Relaxed crystal structures

KTlIn2Se4 (I422), relaxed in r2SCAN+rVV10:
{"group": "I422", "cell": {"a": 8.024, "c": 6.9}, "sites": [["K", "2a", 0, 0, 0], ["Tl", "2b", 0, 0, 0.5], ["In", "4c", 0, 0.5, 0], ["Se", "8j", 0.1737, 0.6737, 0.25]]}

RbTlIn2Se4 (I422), relaxed in r2SCAN+rVV10:
{"group": "I422", "cell": {"a": 8.133, "c": 6.945}, "sites": [["Rb", "2a", 0, 0, 0], ["Tl", "2b", 0, 0, 0.5], ["In", "4c", 0, 0.5, 0], ["Se", "8j", 0.1707, 0.6707, 0.25]]}

KIn3Se4 (I422), relaxed in r2SCAN+rVV10:
{"group": "I422", "cell": {"a": 7.983, "c": 6.898}, "sites": [["K", "2a", 0, 0, 0], ["In", "2b", 0, 0, 0.5], ["In", "4c", 0, 0.5, 0], ["Se", "8j", 0.1747, 0.6747, 0.25]]}

RbInSe2 (I4/mcm), relaxed in r2SCAN+rVV10:
{"group": "I4/mcm", "cell": {"a": 8.269, "c": 6.975}, "sites": [["Rb", "4a", 0, 0, 0.25], ["In", "4b", 0, 0.5, 0.25], ["Se", "8h", 0.1674, 0.6674, 0]]}

KTlIn2TeSe3 (C2), relaxed in r2SCAN+rVV10:
{"group": "C2", "cell": {"a": 6.996, "b": 11.56, "c": 6.753, "beta": 120.94}, "sites": [["K", "2a", 0, 0, 0], ["Tl", "2a", 0, 0.4983, 0], ["In", "4c", 0.744, 0.2417, 0.4988], ["Te", "2b", 0, 0.4283, 0.5], ["Se", "2b", 0, 0.0747, 0.5], ["Se", "4c", 0.6716, 0.2457, 0.8435]]}

RbTlIn2Se4 (P4/nbm), relaxed in r2SCAN+rVV10:
{"group": "P4/nbm", "origin": 1, "cell": {"a": 8.139, "c": 6.941}, "sites": [["Rb", "2a", 0, 0, 0], ["Tl", "2b", 0, 0, 0.5], ["In", "2c", 0, 0.5, 0], ["In", "2d", 0, 0.5, 0.5], ["Se", "8m", 0.1707, 0.6707, 0.2521]]}

RbTlIn2TeSe3 (C2), relaxed in r2SCAN+rVV10:
{"group": "C2", "cell": {"a": 7.038, "b": 11.674, "c": 6.808, "beta": 120.12}, "sites": [["Rb", "2a", 0, 0, 0], ["Tl", "2a", 0, 0.5002, 0], ["In", "4c", 0.7438, 0.2419, 0.4982], ["Te", "2b", 0, 0.4262, 0.5], ["Se", "2b", 0, 0.0772, 0.5], ["Se", "4c", 0.665, 0.2455, 0.8367]]}

KTlIn2TeSe3 (P21), relaxed in r2SCAN+rVV10:
{"group": "P2_1", "cell": {"a": 8.184, "b": 8.173, "c": 6.989, "beta": 89.87}, "sites": [["K", "2a", 0.7389, 0, 0.7364], ["Tl", "2a", 0.74, -0.0003, 0.2457], ["In", "2a", 0.7465, 0.494, 0.7463], ["In", "2a", 0.7468, 0.4932, 0.2541], ["Te", "2a", 0.9322, 0.6832, 0], ["Se", "2a", 0.5753, 0.328, 0.0004], ["Se", "2a", 0.9174, 0.3229, 0.5003], ["Se", "2a", 0.577, 0.667, 0.5001]]}

KTlIn2TeSe3 (C2/c), relaxed in r2SCAN+rVV10:
{"group": "C2/c", "cell": {"a": 11.56, "b": 11.607, "c": 15.583, "beta": 96.51}, "sites": [["K", "8f", 0.5009, 0.3319, 0.1198], ["Tl", "8f", 0.2516, 0.1049, 0.3698], ["In", "8f", 0.1015, 0.21, 0.1491], ["In", "8f", 0.1403, 0.4512, 0.3404], ["Se", "4e", 0, 0.0709, 0.25], ["Se", "4e", 0, 0.5904, 0.25], ["Te", "8f", 0.2132, 0.0725, 0.0397], ["Se", "8f", 0.2577, 0.3402, 0.2333], ["Se", "8f", 0.0634, 0.3092, 0.4474]]}

KTlIn2TeSe3 (P4/mbm), relaxed in r2SCAN+rVV10:
{"group": "P4/mbm", "cell": {"a": 8.175, "c": 13.991}, "sites": [["Tl", "4e", 0, 0, 0.1305], ["K", "4e", 0, 0, 0.3752], ["In", "4f", 0, 0.5, 0.1322], ["In", "4f", 0, 0.5, 0.3778], ["Te", "4g", 0.1843, 0.6843, 0], ["Se", "8k", 0.3287, 0.8287, 0.2549], ["Se", "4h", 0.1716, 0.6716, 0.5]]}
